Relaxed crystal structures

TaNb (P4/mmm), relaxed in PBE:
{"group": "P4/mmm", "cell": {"a": 2.766, "c": 4.848}, "sites": [["Nb", "1a", 0, 0, 0], ["Ta", "1d", 0.5, 0.5, 0.5]]}

CaLa (P4/mmm), relaxed in r2SCAN:
{"group": "P4/mmm", "cell": {"a": 3.703, "c": 5.865}, "sites": [["La", "1a", 0, 0, 0], ["Ca", "1d", 0.5, 0.5, 0.5]]}

ScZr (P4/mmm), relaxed in r2SCAN:
{"group": "P4/mmm", "cell": {"a": 3.216, "c": 4.593}, "sites": [["Zr", "1a", 0, 0, 0], ["Sc", "1d", 0.5, 0.5, 0.5]]}

ScTi (P4/mmm), relaxed in r2SCAN:
{"group": "P4/mmm", "cell": {"a": 3.12, "c": 4.405}, "sites": [["Ti", "1a", 0, 0, 0], ["Sc", "1d", 0.5, 0.5, 0.5]]}
